Relaxed surfaces of TaZn3 (Pm-3m)

Miller indices refer to the conventional cell with roughly a = 3.9 Å. A slab's termination, or an adsorbate's site, needn't be the most stable one. Unless it was free, the lattice is the bulk crystal's, which may come from another functional.

A (111) slab (7 Ta and 21 Zn atoms), relaxed in r2SCAN:
28
Lattice="5.4966 0 0 2.7483 4.7602 0 0 0 28.3639" pbc="T T F"
Zn 2.748 0.065 7.291
Zn 1.431 2.347 7.291
Zn 4.066 2.347 7.291
Ta 0 0 7.684
Ta 5.497 3.173 9.504
Zn 1.409 0.813 9.75
Zn 4.088 0.813 9.75
Zn 2.748 3.133 9.75
Zn 5.497 1.606 11.913
Zn 4.139 3.957 11.913
Zn 6.854 3.957 11.913
Ta 2.748 1.587 11.989
Ta 0 0 14.182
Zn 2.748 0 14.182
Zn 1.374 2.38 14.182
Zn 4.122 2.38 14.182
Ta 5.497 3.173 16.375
Zn 1.391 0.803 16.451
Zn 4.106 0.803 16.451
Zn 2.748 3.154 16.451
Zn 5.497 1.627 18.614
Zn 4.157 3.947 18.614
Zn 6.836 3.947 18.614
Ta 2.748 1.587 18.86
Ta 0 0 20.68
Zn 4.179 2.413 21.073
Zn 6.814 2.413 21.073
Zn 5.497 4.695 21.073

A (100) slab (4 Ta and 12 Zn atoms), relaxed in r2SCAN with the first 8 atoms held:
16
Lattice="3.8867 0 0 0 3.8867 0 0 0 28.5034" pbc="T T F"
Ta 0 0 11.337
Zn 1.943 1.943 11.337
Zn 1.943 0 13.28
Zn 0 1.943 13.28
Ta 0 0 15.223
Zn 1.943 1.943 15.223
Zn 1.943 0 17.167
Zn 0 1.943 17.167
Zn 1.943 1.943 7.432
Ta 0 0 7.535
Zn 1.943 0 9.394
Zn 0 1.943 9.394
Ta 0 0 19.128
Zn 1.943 1.943 19.072
Zn 1.943 0 20.921
Zn 0 1.943 20.921

A (110) slab (12 Ta and 36 Zn atoms), relaxed in r2SCAN:
48
Lattice="5.4966 0 0 0 7.7734 0 0 0 31.3899" pbc="T T F"
Zn 1.489 5.83 7.549
Zn 4.008 5.83 7.549
Zn 2.748 0.053 8.712
Zn 2.748 3.833 8.712
Ta 0 4.094 8.952
Ta 0 7.566 8.952
Zn 1.364 1.943 9.975
Zn 4.133 1.943 9.975
Zn 1.432 5.83 10.33
Zn 4.064 5.83 10.33
Ta 2.748 0.071 11.55
Ta 2.748 3.816 11.55
Zn 0 0.027 11.602
Zn 0 3.86 11.602
Zn 1.361 1.943 12.931
Zn 4.135 1.943 12.931
Zn 1.394 5.83 12.962
Zn 4.103 5.83 12.962
Zn 2.748 0.013 14.316
Ta 0 3.895 14.324
Zn 2.748 3.874 14.316
Ta 0 7.765 14.324
Zn 1.368 1.943 15.691
Zn 4.128 1.943 15.691
Zn 1.38 5.83 15.699
Zn 4.117 5.83 15.699
Ta 2.748 0.008 17.066
Zn 0 3.899 17.074
Ta 2.748 3.878 17.066
Zn 0 7.761 17.074
Zn 1.355 1.943 18.428
Zn 4.142 1.943 18.428
Zn 1.387 5.83 18.458
Zn 4.11 5.83 18.458
Zn 2.748 3.913 19.788
Ta 0 3.958 19.84
Ta 0 7.702 19.84
Zn 2.748 7.747 19.788
Zn 1.316 1.943 21.06
Zn 4.181 1.943 21.06
Zn 1.385 5.83 21.414
Zn 4.112 5.83 21.414
Ta 2.748 0.208 22.438
Ta 2.748 3.679 22.438
Zn 0 3.94 22.678
Zn 0 7.72 22.678
Zn 1.259 1.943 23.841
Zn 4.237 1.943 23.841

A (310) slab (18 Ta and 54 Zn atoms), relaxed in r2SCAN with the first 32 atoms held:
72
Lattice="7.7734 0 0 3.8867 12.2908 0 0 0 25.3472" pbc="T T F"
Zn 3.887 4.916 10.523
Zn 7.773 4.916 10.523
Ta 3.887 11.062 10.523
Ta 7.773 11.062 10.523
Zn 1.943 0.615 11.137
Zn 5.83 0.615 11.137
Zn 5.83 6.76 11.137
Zn 9.717 6.76 11.137
Ta 3.887 2.458 11.752
Ta 7.773 2.458 11.752
Zn 3.887 8.604 11.752
Zn 7.773 8.604 11.752
Zn 1.943 4.302 12.366
Zn 5.83 4.302 12.366
Zn 5.83 10.447 12.366
Zn 9.717 10.447 12.366
Zn 0 0 12.981
Zn 3.887 0 12.981
Ta 3.887 6.145 12.981
Ta 7.773 6.145 12.981
Zn 1.943 1.844 13.595
Zn 5.83 1.844 13.595
Zn 5.83 7.989 13.595
Zn 9.717 7.989 13.595
Zn 3.887 3.687 14.21
Zn 7.773 3.687 14.21
Ta 3.887 9.833 14.21
Ta 7.773 9.833 14.21
Zn 1.943 5.531 14.824
Zn 5.83 5.531 14.824
Zn 5.83 11.676 14.824
Zn 9.717 11.676 14.824
Zn 1.943 2.078 7.503
Zn 5.831 2.087 7.5
Zn 5.831 7.899 7.584
Zn 9.712 7.9 7.582
Ta 3.885 3.737 8.176
Ta 7.779 3.735 8.176
Zn 3.889 9.721 8.195
Zn 7.769 9.721 8.197
Zn 1.942 5.512 8.573
Zn 5.831 5.508 8.572
Zn 5.83 11.642 8.77
Zn 9.718 11.643 8.769
Zn 3.888 1.187 9.099
Zn 7.775 1.187 9.1
Ta 3.886 7.302 9.295
Ta 7.774 7.306 9.299
Zn 1.944 3.085 9.963
Zn 5.83 3.082 9.961
Zn 5.83 9.188 9.956
Zn 9.718 9.187 9.956
Zn 3.853 7.374 15.31
Ta 3.899 1.225 15.454
Ta 7.763 1.212 15.456
Zn 7.806 7.442 15.489
Zn 1.966 3.111 15.948
Zn 5.82 3.204 16.181
Zn 5.849 9.215 16.185
Zn 9.631 9.214 16.161
Zn 7.779 11.063 16.586
Ta 7.881 4.981 16.664
Zn 3.837 10.972 16.719
Ta 3.787 5.123 16.792
Zn 1.938 0.622 17.175
Zn 5.834 0.658 17.19
Zn 5.973 6.751 17.277
Ta 9.571 6.788 17.611
Ta 3.787 8.233 17.717
Zn 7.834 2.546 17.8
Zn 3.854 2.589 17.77
Zn 1.949 4.164 18.486

A (211) slab (7 Ta and 21 Zn atoms), relaxed in r2SCAN with the first 12 atoms held:
28
Lattice="5.4966 0 0 0 6.732 0 0 0 25.2138" pbc="T T F"
Ta 0 2.244 10.623
Zn 2.748 2.244 10.623
Zn 1.374 4.488 11.417
Zn 4.122 4.488 11.417
Zn 0 0 12.21
Ta 2.748 0 12.21
Zn 1.374 2.244 13.004
Zn 4.122 2.244 13.004
Ta 0 4.488 13.797
Zn 2.748 4.488 13.797
Zn 1.374 0 14.59
Zn 4.122 0 14.59
Zn 2.748 0.142 7.494
Ta 0 6.606 7.656
Zn 1.4 2.249 8.165
Zn 4.097 2.249 8.165
Zn 0 4.368 8.933
Ta 2.748 4.584 9.011
Zn 1.366 0.004 9.887
Zn 4.13 0.004 9.887
Zn 0 2.267 15.324
Ta 2.748 2.226 15.375
Zn 1.387 4.478 16.327
Zn 4.11 4.478 16.327
Ta 0 0.025 16.869
Zn 2.748 6.621 17.019
Zn 1.326 2.156 17.68
Zn 4.17 2.156 17.68

A (221) slab (16 Ta and 48 Zn atoms), relaxed in r2SCAN:
64
Lattice="5.4966 0 0 0 16.4899 0 0 0 25.2645" pbc="T T F"
Zn 1.333 1.252 7.576
Zn 4.163 1.252 7.576
Zn 0 15.535 7.928
Zn 2.748 7.117 8.025
Ta 0 7.272 8.127
Ta 2.748 15.613 8.374
Zn 1.351 4.946 8.638
Zn 4.146 4.946 8.638
Zn 1.426 13.176 8.647
Zn 4.07 13.176 8.647
Zn 0 2.796 9.211
Zn 2.748 11.018 9.175
Ta 2.748 2.648 9.446
Ta 0 11.001 9.653
Zn 1.397 8.698 9.848
Zn 4.099 8.698 9.848
Zn 1.341 0.458 10.181
Zn 4.156 0.458 10.181
Ta 0 14.602 10.509
Zn 0 6.416 10.65
Ta 2.748 6.409 10.708
Zn 2.748 14.624 10.83
Zn 1.368 4.117 11.288
Zn 4.129 4.117 11.288
Zn 1.415 12.42 11.399
Zn 4.082 12.42 11.399
Ta 2.748 10.07 11.773
Zn 2.748 1.842 12.028
Ta 0 1.861 12.046
Zn 0 10.019 12.089
Zn 1.352 7.814 12.584
Zn 4.145 7.814 12.584
Zn 1.352 16.005 12.681
Zn 4.145 16.005 12.681
Ta 0 5.468 13.219
Zn 2.748 5.487 13.237
Zn 0 13.8 13.176
Ta 2.748 13.749 13.491
Zn 1.415 11.399 13.866
Zn 4.082 11.399 13.866
Zn 1.368 3.212 13.977
Zn 4.129 3.212 13.977
Zn 2.748 9.195 14.435
Zn 0 0.912 14.614
Ta 2.748 0.92 14.557
Ta 0 9.216 14.755
Zn 1.341 6.871 15.084
Zn 4.156 6.871 15.084
Zn 1.397 15.12 15.417
Zn 4.099 15.12 15.417
Ta 0 12.818 15.612
Ta 2.748 4.681 15.818
Zn 0 4.533 16.054
Zn 2.748 12.801 16.089
Zn 1.351 2.382 16.627
Zn 4.146 2.382 16.627
Zn 1.426 10.642 16.618
Zn 4.07 10.642 16.618
Ta 2.748 8.205 16.891
Ta 0 0.057 17.137
Zn 2.748 0.212 17.24
Zn 0 8.284 17.336
Zn 1.333 6.076 17.688
Zn 4.163 6.076 17.688

A (311) slab (9 Ta and 27 Zn atoms), relaxed in r2SCAN:
36
Lattice="5.4966 0 0 2.7483 9.1151 0 0 0 24.2751" pbc="T T F"
Zn 2.748 0.115 7.51
Zn 4.182 4.679 7.578
Zn 6.811 4.679 7.578
Ta 2.748 8.991 7.607
Zn 1.352 2.104 8.449
Zn 4.145 2.104 8.449
Zn 2.748 6.597 8.582
Ta 5.497 6.768 8.64
Ta 2.748 4.122 9.812
Zn 5.497 4.157 9.837
Zn 4.108 8.73 9.851
Zn 6.885 8.73 9.851
Zn 2.748 1.657 10.932
Ta 5.497 1.688 10.965
Zn 4.121 6.211 10.957
Zn 6.872 6.211 10.957
Zn 1.374 3.729 12.138
Zn 4.122 3.729 12.138
Zn 2.748 8.286 12.138
Ta 5.497 8.286 12.138
Zn 1.373 1.247 13.318
Zn 4.123 1.247 13.318
Ta 2.748 5.77 13.31
Zn 5.497 5.801 13.343
Zn 2.748 3.301 14.438
Zn 4.108 7.843 14.424
Zn 6.885 7.843 14.424
Ta 5.497 3.335 14.463
Ta 2.748 0.69 15.635
Zn 5.497 0.861 15.693
Zn 4.1 5.354 15.826
Zn 6.893 5.354 15.826
Zn 1.434 2.779 16.697
Zn 4.063 2.779 16.697
Ta 2.748 7.582 16.668
Zn 5.497 7.343 16.765
